Relaxed structures: R-3m Ti5Al2C3(0001) on Pnma Bi2S3(100)

11 cells of Ti5Al2C3(0001) on 2 of Bi2S3(100), with [41-50] along [010]; the film is strained by +2.5% and −3.2% in the plane and +0.4% along its normal. The learned potential PET-MAD placed the film on the substrate, for up to three pairs of terminations. DFT then relaxed up to 6 Å on each side of the interface, with the rest of the substrate held and the rest of the film rigid, and the same atoms of each slab alone.

The interface (22 Al, 32 Bi, 33 C, 48 S and 55 Ti atoms), relaxed in r2SCAN+rVV10:
190
Lattice="7.9724 0 0 0 11.1017 0 0 0 51.84" pbc="T T F"
S 0.989 2.112 6.691
S 4.975 2.112 6.691
Bi 2.981 0.486 7.449
Bi 6.967 0.486 7.449
S 2.98 5.05 7.649
S 6.966 5.05 7.649
S 0.99 9.658 8.669
S 4.976 9.658 8.669
Bi 0.987 3.841 8.863
Bi 4.973 3.841 8.863
Bi 2.984 7.551 9.437
Bi 6.97 7.551 9.437
S 2.982 1.465 9.793
S 6.968 1.465 9.793
S 0.989 6.193 10.618
S 4.975 6.193 10.618
Bi 0.99 10.809 11.024
Bi 4.976 10.809 11.024
S 2.984 9.006 11.668
S 6.97 9.006 11.668
S 0.997 3.408 12.482
S 4.983 3.408 12.482
Bi 2.99 5.189 13.096
Bi 6.976 5.189 13.096
S 2.99 0.631 13.532
S 6.976 0.631 13.532
S 0.997 6.979 14.364
S 4.983 6.979 14.364
Bi 0.997 1.936 14.755
Bi 4.983 1.936 14.755
Bi 2.99 9.166 15.086
Bi 6.976 9.166 15.086
S 2.99 4.123 15.478
S 6.976 4.123 15.478
S 0.997 10.471 16.309
S 4.983 10.471 16.309
Bi 0.997 5.913 16.746
Bi 4.983 5.913 16.746
S 2.99 7.694 17.359
S 6.976 7.694 17.359
S 0.997 2.143 18.172
S 4.983 2.143 18.172
Bi 2.99 0.362 18.785
Bi 6.976 0.362 18.785
S 2.99 4.92 19.222
S 6.976 4.92 19.222
S 0.997 9.674 20.054
S 4.983 9.674 20.054
Bi 0.997 3.615 20.445
Bi 4.983 3.615 20.445
Bi 2.99 7.487 20.776
Bi 6.976 7.487 20.776
S 2.99 1.428 21.167
S 6.976 1.428 21.167
S 0.997 6.182 21.999
S 4.983 6.182 21.999
Bi 0.997 10.739 22.436
Bi 4.983 10.739 22.436
S 2.99 8.958 23.049
S 6.976 8.958 23.049
S 0.887 3.287 23.923
S 4.885 3.27 23.997
Bi 2.9 5.041 24.331
Bi 6.876 5.027 24.384
S 2.959 0.666 25.64
S 6.88 0.737 25.582
S 5.083 8.462 25.716
S 1.149 8.534 25.76
Bi 4.817 2.344 26.631
Bi 0.822 2.388 26.567
S 2.879 4.441 26.75
S 6.91 4.406 26.816
Bi 7.069 9.45 27.12
Bi 3.139 9.455 27.134
Bi 7.862 6.882 28.945
Bi 4.317 6.633 28.96
S 5.463 0.206 29.431
S 0.065 2.604 29.47
S 3.604 3.043 29.491
S 0.989 10.373 29.46
Ti 7.558 0.715 31.111
Ti 4.635 1.708 31.237
Ti 1.791 2.744 31.207
Ti 6.89 3.743 31.211
Ti 0.308 8.796 31.241
Ti 5.343 9.805 31.247
Ti 3.914 4.744 31.252
Ti 1.025 5.835 31.281
Ti 6.105 6.8 31.277
Ti 3.204 7.757 31.279
Ti 2.467 10.799 31.259
C 4.202 0.032 32.339
C 1.288 1.049 32.268
C 6.365 2.076 32.26
C 0.566 4.087 32.29
C 5.629 5.09 32.272
C 2.732 6.105 32.338
C 4.89 8.104 32.341
C 1.993 9.154 32.32
C 7.067 10.141 32.269
C 3.461 3.079 32.39
C 7.809 7.105 32.373
Ti 5.889 0.388 33.593
Ti 2.971 1.393 33.61
Ti 0.081 2.389 33.588
Ti 5.157 3.406 33.598
Ti 2.251 4.413 33.616
Ti 7.32 5.431 33.617
Ti 4.426 6.437 33.623
Ti 1.52 7.46 33.633
Ti 6.597 8.463 33.616
Ti 3.7 9.468 33.62
Ti 0.785 10.49 33.605
C 7.562 0.724 34.889
C 4.669 1.73 34.902
C 1.763 2.738 34.904
C 6.84 3.747 34.897
C 3.943 4.757 34.909
C 1.04 5.766 34.911
C 6.116 6.777 34.906
C 3.214 7.79 34.912
C 0.313 8.804 34.904
C 5.39 9.807 34.904
C 2.487 10.819 34.903
Ti 4.196 0.047 35.983
Ti 1.297 1.056 35.983
Ti 6.37 2.065 35.983
Ti 3.471 3.074 35.983
Ti 0.572 4.084 35.983
Ti 5.645 5.093 35.983
Ti 2.746 6.102 35.983
Ti 7.819 7.111 35.983
Ti 4.92 8.121 35.983
Ti 2.021 9.13 35.983
Ti 7.095 10.139 35.983
Al 5.897 0.378 38.273
Al 2.998 1.387 38.273
Al 0.099 2.396 38.273
Al 5.172 3.406 38.273
Al 2.273 4.415 38.273
Al 7.347 5.424 38.273
Al 4.448 6.433 38.273
Al 1.549 7.443 38.273
Al 6.622 8.452 38.273
Al 3.723 9.461 38.273
Al 0.824 10.47 38.273
Ti 4.197 0.046 40.528
Ti 1.297 1.055 40.528
Ti 6.371 2.064 40.528
Ti 3.472 3.074 40.528
Ti 0.573 4.083 40.528
Ti 5.646 5.092 40.528
Ti 2.747 6.101 40.528
Ti 7.82 7.111 40.528
Ti 4.921 8.12 40.528
Ti 2.022 9.129 40.528
Ti 7.095 10.138 40.528
C 7.573 0.719 41.675
C 4.674 1.728 41.675
C 1.775 2.738 41.675
C 6.849 3.747 41.675
C 3.949 4.756 41.675
C 1.05 5.765 41.675
C 6.124 6.775 41.675
C 3.225 7.784 41.675
C 0.326 8.793 41.675
C 5.399 9.802 41.675
C 2.5 10.812 41.675
Ti 5.877 0.385 42.835
Ti 2.978 1.395 42.835
Ti 0.079 2.404 42.835
Ti 5.152 3.413 42.835
Ti 2.253 4.422 42.835
Ti 7.327 5.432 42.835
Ti 4.428 6.441 42.835
Ti 1.528 7.45 42.835
Ti 6.602 8.459 42.835
Ti 3.703 9.469 42.835
Ti 0.804 10.478 42.835
Al 4.166 0.067 45.072
Al 1.267 1.077 45.072
Al 6.34 2.086 45.072
Al 3.441 3.095 45.072
Al 0.542 4.104 45.072
Al 5.615 5.114 45.072
Al 2.716 6.123 45.072
Al 7.789 7.132 45.072
Al 4.89 8.141 45.072
Al 1.991 9.151 45.072
Al 7.065 10.16 45.072

The strained slab of R-3m Ti5Al2C3(0001) alone (22 Al, 33 C and 55 Ti atoms), relaxed in r2SCAN+rVV10:
110
Lattice="7.9724 0 0 0 11.1017 0 0 0 26.88" pbc="T T F"
Ti 7.569 0.724 6.541
Ti 4.669 1.733 6.541
Ti 1.77 2.742 6.541
Ti 6.844 3.752 6.541
Ti 3.945 4.761 6.541
Ti 1.046 5.77 6.541
Ti 6.119 6.779 6.541
Ti 3.22 7.789 6.541
Ti 0.321 8.798 6.541
Ti 5.394 9.807 6.541
Ti 2.495 10.816 6.541
C 4.203 0.048 7.577
C 1.304 1.058 7.577
C 6.377 2.067 7.577
C 3.478 3.076 7.577
C 0.579 4.085 7.577
C 5.652 5.095 7.577
C 2.753 6.104 7.577
C 7.827 7.113 7.577
C 4.928 8.122 7.577
C 2.029 9.132 7.577
C 7.102 10.141 7.577
Ti 5.892 0.388 8.905
Ti 2.993 1.397 8.905
Ti 0.094 2.407 8.905
Ti 5.167 3.416 8.905
Ti 2.268 4.425 8.905
Ti 7.341 5.434 8.905
Ti 4.442 6.444 8.905
Ti 1.543 7.453 8.905
Ti 6.617 8.462 8.905
Ti 3.718 9.471 8.905
Ti 0.819 10.481 8.905
C 7.583 0.725 10.186
C 4.684 1.735 10.186
C 1.785 2.744 10.186
C 6.858 3.753 10.186
C 3.959 4.762 10.186
C 1.06 5.772 10.186
C 6.133 6.781 10.186
C 3.234 7.79 10.186
C 0.335 8.799 10.186
C 5.408 9.809 10.186
C 2.509 10.818 10.186
Ti 4.214 0.049 11.265
Ti 1.315 1.058 11.265
Ti 6.389 2.067 11.265
Ti 3.49 3.076 11.265
Ti 0.59 4.085 11.265
Ti 5.664 5.095 11.265
Ti 2.765 6.104 11.265
Ti 7.838 7.113 11.265
Ti 4.939 8.123 11.265
Ti 2.04 9.132 11.265
Ti 7.113 10.141 11.265
Al 5.916 0.38 13.556
Al 3.017 1.389 13.556
Al 0.118 2.398 13.556
Al 5.191 3.407 13.556
Al 2.292 4.417 13.556
Al 7.365 5.426 13.556
Al 4.466 6.435 13.556
Al 1.567 7.444 13.556
Al 6.641 8.454 13.556
Al 3.741 9.463 13.556
Al 0.842 10.472 13.556
Ti 4.215 0.048 15.811
Ti 1.316 1.057 15.811
Ti 6.389 2.066 15.811
Ti 3.49 3.075 15.811
Ti 0.591 4.085 15.811
Ti 5.665 5.094 15.811
Ti 2.765 6.103 15.811
Ti 7.839 7.112 15.811
Ti 4.94 8.122 15.811
Ti 2.041 9.131 15.811
Ti 7.114 10.14 15.811
C 7.592 0.721 16.958
C 4.693 1.73 16.958
C 1.794 2.739 16.958
C 6.867 3.749 16.958
C 3.968 4.758 16.958
C 1.069 5.767 16.958
C 6.142 6.776 16.958
C 3.243 7.786 16.958
C 0.344 8.795 16.958
C 5.418 9.804 16.958
C 2.519 10.813 16.958
Ti 5.896 0.387 18.117
Ti 2.997 1.397 18.117
Ti 0.098 2.406 18.117
Ti 5.171 3.415 18.117
Ti 2.272 4.424 18.117
Ti 7.345 5.434 18.117
Ti 4.446 6.443 18.117
Ti 1.547 7.452 18.117
Ti 6.62 8.461 18.117
Ti 3.721 9.471 18.117
Ti 0.822 10.48 18.117
Al 4.184 0.069 20.355
Al 1.285 1.078 20.355
Al 6.359 2.088 20.355
Al 3.459 3.097 20.355
Al 0.56 4.106 20.355
Al 5.634 5.115 20.355
Al 2.735 6.125 20.355
Al 7.808 7.134 20.355
Al 4.909 8.143 20.355
Al 2.01 9.152 20.355
Al 7.083 10.162 20.355
